Relaxed structures: Si0.0625Ge0.9375/Al0.5Ga0.5As0.5P0.4375Sb0.0625 on Ge(110)

Each layer is strained to the substrate's lattice, and an alloy is one quasirandom cell.

Bulk Al0.5Ga0.5As0.5P0.4375Sb0.0625, strained in its (110) plane (8 Al, 8 As, 8 Ga, 7 P and 1 Sb atoms), relaxed in r2SCAN+rVV10:
32
Lattice="7.9903 0 0 0 11.3 0 0 0 7.8738" pbc="T T T"
Al 0.004 5.729 0.946
Al 0.051 0.038 0.985
As 1.959 4.255 0.994
As 6.033 4.261 1
Ga 3.989 5.65 0.98
P 1.951 9.871 0.992
As 6.032 9.879 0.988
Al 3.937 11.162 1.078
P 0.015 1.39 2.967
As 3.979 1.394 2.97
Al 1.941 2.814 3.003
Al 6.047 2.769 2.957
As 0.007 7.089 2.961
As 3.976 7.089 2.968
Ga 1.967 8.522 2.959
Al 6.01 8.486 3.004
P 1.954 4.257 4.909
As 6.028 4.261 4.908
Ga 3.937 5.604 4.924
Ga 0.05 5.684 4.944
P 1.965 9.88 4.912
P 6.029 9.883 4.913
Ga 3.992 11.141 4.859
Al 0.006 11.294 4.918
Ga 1.879 2.885 6.835
Ga 6.041 8.467 6.834
P 0.024 1.393 6.875
Sb 3.99 1.405 6.888
Al 6.147 2.851 6.888
P 0.015 7.095 6.867
As 3.98 7.09 6.873
Ga 1.949 8.51 6.88

A superlattice of the two layers (16 Al, 16 As, 16 Ga, 60 Ge, 14 P, 2 Sb and 4 Si atoms), relaxed in r2SCAN:
128
Lattice="7.9903 0 0 0 11.3 0 0 0 31.6709" pbc="T T T"
Ge 1.954 4.297 0.942
Ge 0.005 0.082 1.002
Ge 6.034 4.294 0.96
Ge 3.993 5.668 1.007
Ge 0 5.768 1.002
Ge 1.962 9.892 0.973
Ge 6.027 9.896 0.951
Ge 3.991 11.229 1.14
Si 0.001 1.507 2.958
Ge 3.992 1.497 3.007
Ge 1.965 2.9 2.959
Ge 6.023 2.901 2.981
Ge 0.005 7.17 3.002
Ge 3.988 7.16 2.961
Ge 1.986 8.585 3.034
Ge 6.002 8.563 2.991
Ge 0.025 0.085 4.92
Ge 3.964 0.079 4.996
Ge 1.997 4.309 4.964
Ge 5.989 4.309 4.98
Ge 3.994 5.731 4.951
Ge 7.988 5.715 4.962
Si 1.996 9.99 4.982
Ge 5.988 9.988 4.973
Ge 0.003 1.494 6.943
Ge 0.003 7.155 6.943
Ge 3.987 7.159 6.947
Ge 1.989 8.594 6.947
Ge 3.988 1.497 6.979
Ge 1.995 2.912 6.969
Ge 5.99 2.904 6.974
Ge 5.996 8.568 6.965
Ge 0.002 5.747 8.944
Ge 3.988 5.738 8.949
Ge 3.992 0.083 8.961
Ge 7.989 0.112 8.973
Ge 1.989 4.322 8.965
Ge 5.997 4.323 8.969
Ge 1.989 9.979 8.98
Ge 5.997 9.981 8.967
Si 0.002 1.495 10.944
Ge 3.991 1.498 10.942
Ge 0.001 7.154 10.941
Ge 3.99 7.154 10.943
Ge 1.967 2.89 10.955
Ge 6.02 2.888 10.964
Ge 1.994 8.577 10.999
Ge 5.992 8.56 10.959
Ge 0.028 0.094 12.905
Ge 3.964 0.074 12.919
Ge 1.989 4.332 12.942
Ge 3.991 5.741 12.932
Ge 0 5.754 12.936
Ge 5.994 9.991 12.943
Ge 5.998 4.327 12.953
Si 1.993 9.994 12.953
Ge 3.978 1.422 14.943
Ge 1.995 2.847 14.885
Ge 5.992 2.818 14.88
Ge 6.002 8.506 14.897
Ge 1.986 8.563 14.912
Ge 0.014 1.418 14.969
Ge 0.012 7.106 14.968
Ge 3.982 7.115 14.958
As 5.99 4.166 16.933
Al 0.005 5.593 16.905
Ga 3.991 5.626 16.894
P 1.992 9.847 16.931
Al 3.94 11.226 16.886
As 2.001 4.169 16.959
As 5.995 9.861 16.956
Al 0.052 11.257 16.965
P 0.017 1.308 18.939
As 3.98 1.307 18.892
Al 6.04 2.669 18.889
As 0.012 7.009 18.89
As 3.983 7.001 18.922
Ga 1.99 8.44 18.875
Al 6.001 8.398 18.935
Al 1.952 2.717 18.955
P 1.951 4.182 20.84
As 6.035 4.188 20.82
P 1.963 9.795 20.83
P 6.037 9.796 20.84
Ga 3.995 11.045 20.772
Ga 3.939 5.519 20.868
Ga 0.053 5.619 20.884
Al 0.008 11.209 20.87
P 0.026 1.312 22.814
Sb 3.995 1.322 22.801
Ga 1.879 2.801 22.759
Al 6.153 2.772 22.798
P 0.017 7.017 22.811
As 3.983 7.008 22.81
Ga 1.952 8.429 22.8
Ga 6.043 8.384 22.762
As 1.96 4.173 24.787
As 6.036 4.177 24.784
Al 0.006 5.645 24.756
Ga 3.992 5.564 24.785
P 1.955 9.796 24.775
As 6.032 9.802 24.781
Al 0.052 11.254 24.789
Al 3.94 11.086 24.877
Al 6.049 2.68 26.733
Ga 1.972 8.443 26.732
P 0.018 1.309 26.764
As 3.98 1.311 26.78
Al 1.943 2.729 26.786
As 0.009 7.013 26.769
As 3.979 7.008 26.769
Al 6.01 8.405 26.788
P 1.955 4.168 28.682
As 6.027 4.174 28.669
Ga 3.938 5.508 28.715
Ga 0.049 5.589 28.744
P 1.965 9.793 28.676
P 6.031 9.801 28.688
Ga 3.992 11.048 28.672
Al 0.008 11.199 28.703
P 0.02 1.338 30.638
As 3.989 7.034 30.638
Ga 6.048 8.439 30.647
Sb 3.987 1.375 30.675
Al 6.162 2.815 30.678
Ga 1.855 2.859 30.653
P 0.007 7.029 30.653
Ga 1.943 8.448 30.655
